Relaxed structures: P63mc AlN(10-10) on P63mc CdSe(10-10)

6 cells of AlN(10-10) on 3 of CdSe(10-10), with [2-423] along [1-21-3]; the film is strained by +4.0% and −4.9% in the plane and +0.4% along its normal. The learned potential PET-MAD placed the film on the substrate, for up to three pairs of terminations. DFT then relaxed up to 6 Å on each side of the interface, with the rest of the substrate held and the rest of the film rigid, and the same atoms of each slab alone.

The interface (84 Al, 36 Cd, 84 N and 36 Se atoms), relaxed in r2SCAN+rVV10:
240
Lattice="4.3285 7.0487 0 -8.6569 7.0487 0 0 0 53.76" pbc="T T F"
Se -2.165 4.154 7.451
Se 2.163 4.154 7.451
Se -2.165 11.203 7.451
Cd -6.49 6.535 8.287
Cd -2.161 6.535 8.287
Cd 2.167 6.535 8.287
Cd -4.328 3.524 8.799
Cd 0 3.524 8.799
Cd -4.328 10.572 8.799
Se 0.001 0.805 8.918
Se -4.327 7.853 8.918
Se 0.001 7.853 8.918
Se -4.329 4.354 11.353
Se -0.001 4.354 11.353
Cd -4.328 7.003 11.438
Cd 0.001 7.003 11.438
Se -4.329 11.402 11.353
Cd -4.328 14.052 11.438
Cd -2.164 3.523 12.63
Cd 2.164 3.523 12.63
Se -6.493 7.919 12.63
Se -2.164 7.919 12.63
Se 2.164 7.919 12.63
Cd -2.164 10.571 12.63
Se -2.164 4.394 15.129
Se 2.164 4.394 15.129
Cd -6.493 7.047 15.129
Cd -2.164 7.047 15.129
Cd 2.164 7.047 15.129
Se -2.164 11.443 15.129
Se 0 0.87 16.379
Cd 0 3.523 16.379
Se -4.329 7.919 16.379
Se 0 7.919 16.379
Cd -4.329 10.571 16.379
Cd 0 10.571 16.379
Se -4.329 4.394 18.878
Se 0 4.394 18.878
Cd -4.329 7.047 18.878
Cd 0 7.047 18.878
Cd 4.328 7.047 18.878
Se -4.329 11.443 18.878
Cd -2.164 3.523 20.128
Cd 2.164 3.523 20.128
Se -6.493 7.919 20.128
Se -2.164 7.919 20.128
Se 2.164 7.919 20.128
Cd -2.164 10.571 20.128
Se -2.164 4.394 22.627
Se 2.164 4.394 22.627
Cd -6.493 7.047 22.627
Cd -2.164 7.047 22.627
Cd 2.164 7.047 22.627
Se -2.164 11.443 22.627
Se -4.335 8.382 23.347
Cd 0.026 10.126 23.483
Cd 0.012 3.356 23.823
Se -0.022 0.732 24.015
Se -0.014 7.608 24.029
Cd -4.339 11.015 24.041
Cd -4.242 7.04 25.462
Se -4.231 4.482 25.701
Se 0.478 4.134 26.643
Se -4.485 11.38 26.731
Se -6.533 6.793 26.84
Cd -0.434 0.393 26.975
Se 1.856 9.009 26.996
Cd -2.104 4.922 27.109
Cd 0.458 6.779 27.101
Se -2.24 7.799 27.089
Cd -1.898 10.723 27.206
Cd -5.859 9.285 27.478
Al -2.015 2.937 29.316
Al 0.855 4.238 29.295
N -2.451 4.741 29.295
N 0.396 6.027 29.315
Al -6.297 6.669 29.32
N 3.368 7.089 29.31
Al -3.363 7.808 29.349
N -1.045 10.592 29.283
N -6.777 8.441 29.435
N -3.959 9.517 29.414
Al -4.811 12.386 29.374
Al -0.526 8.86 29.49
N -0.348 3.04 30.143
Al -4.124 4.741 30.08
N -4.613 6.572 30.106
Al 0.215 1.244 30.166
N 2.533 4.246 30.154
Al -1.244 5.909 30.17
Al 1.701 7.065 30.154
N 1.135 8.867 30.247
Al -2.678 10.603 30.188
N -3.132 12.442 30.154
N -1.755 7.72 30.268
Al -5.548 9.493 30.296
N -3.931 4.229 31.939
N 0.4 0.704 31.985
Al -0.519 3.579 31.97
Al 2.361 4.775 31.99
N -1.037 5.386 31.981
N 1.851 6.573 31.988
Al -4.827 7.107 31.964
Al -1.962 8.286 32.039
Al 0.931 9.463 32.017
N -2.47 10.103 32.007
Al -3.388 12.996 31.974
N -5.354 8.919 32.056
N -1.756 2.462 32.892
N 1.122 3.634 32.877
Al -2.676 5.332 32.871
N -6.08 5.993 32.876
Al 0.21 6.514 32.877
N -3.205 7.146 32.894
Al 3.095 7.69 32.883
N -0.313 8.332 32.907
Al -7.009 8.864 32.893
Al -4.107 10.052 32.9
Al -1.222 11.227 32.877
N -4.642 11.865 32.872
Al -1.952 2.997 34.684
Al 0.934 4.172 34.684
N -2.48 4.811 34.68
N 0.406 5.986 34.68
Al -6.28 6.521 34.684
N 3.292 7.16 34.68
Al -3.395 7.696 34.684
N -6.808 8.335 34.68
Al -0.509 8.871 34.684
N -3.923 9.51 34.68
N -1.037 10.685 34.68
Al -4.838 12.395 34.684
Al 0.213 1.235 35.584
N -0.317 3.049 35.588
N 2.569 4.223 35.588
Al -4.116 4.76 35.584
Al -1.23 5.934 35.584
N -4.645 6.573 35.588
Al 1.655 7.109 35.584
N -1.759 7.748 35.588
N 1.126 8.922 35.588
Al -5.559 9.459 35.584
Al -2.673 10.633 35.584
N -3.202 12.447 35.588
N 0.406 0.699 37.377
Al -0.509 3.585 37.381
N -3.923 4.223 37.377
Al 2.376 4.759 37.381
N -1.037 5.398 37.377
N 1.849 6.573 37.377
Al -4.838 7.109 37.381
Al -1.952 8.284 37.381
N -5.365 8.923 37.377
Al 0.934 9.459 37.381
N -2.48 10.097 37.377
Al -3.395 12.983 37.381
N -1.759 2.461 38.285
N 1.126 3.636 38.285
Al -2.673 5.347 38.281
N -6.088 5.986 38.285
Al 0.213 6.522 38.281
N -3.202 7.16 38.285
Al 3.098 7.696 38.281
N -0.316 8.335 38.285
Al -7.002 8.871 38.281
Al -4.116 10.046 38.281
Al -1.23 11.221 38.281
N -4.645 11.86 38.285
Al -1.952 2.997 40.078
Al 0.934 4.172 40.078
N -2.48 4.811 40.074
N 0.406 5.986 40.074
Al -6.28 6.521 40.078
N 3.292 7.16 40.074
Al -3.395 7.696 40.078
N -6.808 8.335 40.074
Al -0.509 8.871 40.078
N -3.923 9.51 40.074
N -1.037 10.685 40.074
Al -4.838 12.395 40.078
Al 0.213 1.235 40.978
N -0.317 3.049 40.983
N 2.569 4.223 40.983
Al -4.116 4.76 40.978
Al -1.23 5.934 40.978
N -4.645 6.573 40.983
Al 1.655 7.109 40.978
N -1.759 7.748 40.983
N 1.126 8.922 40.983
Al -5.559 9.459 40.978
Al -2.673 10.633 40.978
N -3.202 12.447 40.983
N 0.411 0.693 42.772
Al -0.506 3.572 42.782
N -3.917 4.217 42.772
Al 2.379 4.747 42.782
N -1.032 5.392 42.772
N 1.854 6.567 42.772
Al -4.835 7.097 42.782
Al -1.949 8.271 42.782
N -5.36 8.916 42.772
Al 0.936 9.446 42.782
N -2.475 10.091 42.772
Al -3.392 12.971 42.782
Al -2.676 5.357 43.633
Al 0.209 6.532 43.633
Al 3.095 7.707 43.633
Al -7.005 8.882 43.633
Al -4.119 10.056 43.633
Al -1.233 11.231 43.633
N -1.759 2.461 43.675
N 1.127 3.636 43.675
N -6.087 5.985 43.675
N -3.202 7.16 43.675
N -0.316 8.335 43.675
N -4.645 11.859 43.675
Al -1.946 2.967 45.545
Al 0.939 4.142 45.545
N -2.451 4.788 45.471
N 0.435 5.963 45.471
Al -6.275 6.491 45.545
N 3.32 7.138 45.471
Al -3.389 7.666 45.545
N -6.779 8.313 45.471
Al -0.504 8.841 45.545
N -3.894 9.487 45.471
N -1.008 10.662 45.471
Al -4.832 12.365 45.545
Al 0.181 1.343 46.123
Al -4.147 4.867 46.123
Al -1.261 6.042 46.123
Al 1.624 7.216 46.123
Al -5.59 9.566 46.123
Al -2.704 10.741 46.123
N -0.303 3.026 46.326
N -4.631 6.551 46.326
N -1.746 7.725 46.326
N 1.14 8.9 46.326
N -6.074 11.25 46.326
N -3.188 12.424 46.326

The strained slab of P63mc AlN(10-10) alone (84 Al and 84 N atoms), relaxed in r2SCAN+rVV10:
168
Lattice="4.3285 7.0487 0 -8.6569 7.0487 0 0 0 30.24" pbc="T T F"
N -2.475 4.786 6.615
N 0.41 5.96 6.615
N 3.296 7.135 6.615
N -6.804 8.31 6.615
N -3.918 9.485 6.615
N -1.032 10.659 6.615
Al -1.985 3.106 6.823
Al 0.9 4.281 6.823
Al -6.314 6.63 6.823
Al -3.428 7.805 6.823
Al -0.542 8.98 6.823
Al -4.871 12.504 6.823
Al 0.21 1.2 7.397
Al -4.118 4.724 7.397
Al -1.232 5.899 7.397
Al 1.653 7.074 7.397
Al -5.561 9.423 7.397
Al -2.675 10.598 7.397
N -0.289 3.024 7.482
N -4.617 6.548 7.482
N -1.732 7.723 7.482
N 1.154 8.898 7.482
N -6.06 11.247 7.482
N -3.175 12.422 7.482
N 0.403 0.694 9.271
Al -0.513 3.59 9.312
N -3.925 4.218 9.27
Al 2.373 4.765 9.312
N -1.04 5.393 9.271
N 1.846 6.568 9.271
Al -4.841 7.115 9.312
Al -1.955 8.29 9.312
N -5.368 8.917 9.271
Al 0.93 9.464 9.312
N -2.483 10.092 9.27
Al -3.398 12.989 9.312
N -1.755 2.454 10.179
N 1.131 3.628 10.179
Al -2.674 5.331 10.161
N -6.083 5.978 10.179
Al 0.212 6.505 10.161
N -3.198 7.153 10.179
Al 3.097 7.68 10.161
N -0.312 8.328 10.179
Al -7.003 8.855 10.161
Al -4.117 10.03 10.161
Al -1.231 11.204 10.161
N -4.64 11.852 10.179
Al -1.953 2.994 11.973
Al 0.932 4.169 11.973
N -2.481 4.808 11.969
N 0.405 5.982 11.969
Al -6.282 6.518 11.973
N 3.29 7.157 11.969
Al -3.396 7.693 11.973
N -6.809 8.332 11.969
Al -0.51 8.868 11.973
N -3.924 9.507 11.969
N -1.038 10.681 11.969
Al -4.839 12.392 11.973
Al 0.212 1.232 12.873
N -0.318 3.046 12.877
N 2.568 4.22 12.877
Al -4.117 4.756 12.873
Al -1.231 5.931 12.873
N -4.646 6.57 12.877
Al 1.654 7.106 12.873
N -1.76 7.745 12.877
N 1.125 8.919 12.877
Al -5.56 9.455 12.873
Al -2.674 10.63 12.873
N -3.203 12.444 12.877
N 0.405 0.696 14.666
Al -0.51 3.581 14.67
N -3.924 4.22 14.666
Al 2.375 4.756 14.67
N -1.038 5.395 14.666
N 1.847 6.57 14.666
Al -4.839 7.106 14.67
Al -1.953 8.28 14.67
N -5.367 8.919 14.666
Al 0.932 9.455 14.67
N -2.481 10.094 14.666
Al -3.396 12.98 14.67
N -1.76 2.458 15.574
N 1.125 3.633 15.574
Al -2.674 5.344 15.57
N -6.089 5.982 15.574
Al 0.211 6.518 15.57
N -3.203 7.157 15.574
Al 3.097 7.693 15.57
N -0.318 8.332 15.574
Al -7.003 8.868 15.57
Al -4.117 10.043 15.57
Al -1.231 11.218 15.57
N -4.646 11.856 15.574
Al -1.953 2.994 17.367
Al 0.932 4.169 17.367
N -2.481 4.808 17.363
N 0.405 5.982 17.363
Al -6.282 6.518 17.367
N 3.29 7.157 17.363
Al -3.396 7.693 17.367
N -6.809 8.332 17.363
Al -0.51 8.868 17.367
N -3.924 9.507 17.363
N -1.038 10.681 17.363
Al -4.839 12.392 17.367
Al 0.212 1.232 18.267
N -0.318 3.046 18.272
N 2.568 4.22 18.272
Al -4.117 4.756 18.267
Al -1.231 5.931 18.267
N -4.646 6.57 18.272
Al 1.654 7.106 18.267
N -1.76 7.745 18.272
N 1.125 8.919 18.272
Al -5.56 9.455 18.267
Al -2.674 10.63 18.267
N -3.203 12.444 18.272
N 0.41 0.69 20.061
Al -0.508 3.569 20.071
N -3.919 4.214 20.061
Al 2.378 4.744 20.071
N -1.033 5.389 20.061
N 1.853 6.564 20.061
Al -4.836 7.094 20.071
Al -1.95 8.268 20.071
N -5.361 8.913 20.061
Al 0.935 9.443 20.071
N -2.476 10.088 20.061
Al -3.393 12.967 20.071
Al -2.677 5.354 20.921
Al 0.208 6.529 20.921
Al 3.094 7.704 20.921
Al -7.006 8.878 20.921
Al -4.12 10.053 20.921
Al -1.234 11.228 20.921
N -1.76 2.458 20.964
N 1.126 3.632 20.964
N -6.088 5.982 20.964
N -3.203 7.157 20.964
N -0.317 8.332 20.964
N -4.646 11.856 20.964
Al -1.948 2.964 22.834
Al 0.938 4.138 22.834
N -2.452 4.785 22.76
N 0.433 5.96 22.76
Al -6.276 6.488 22.834
N 3.319 7.135 22.76
Al -3.39 7.663 22.834
N -6.781 8.309 22.76
Al -0.505 8.838 22.834
N -3.895 9.484 22.76
N -1.009 10.659 22.76
Al -4.833 12.362 22.834
Al 0.18 1.339 23.412
Al -4.148 4.864 23.412
Al -1.262 6.039 23.412
Al 1.623 7.213 23.412
Al -5.591 9.563 23.412
Al -2.705 10.738 23.412
N -0.304 3.023 23.615
N -4.632 6.547 23.615
N -1.747 7.722 23.615
N 1.139 8.897 23.615
N -6.075 11.246 23.615
N -3.19 12.421 23.615
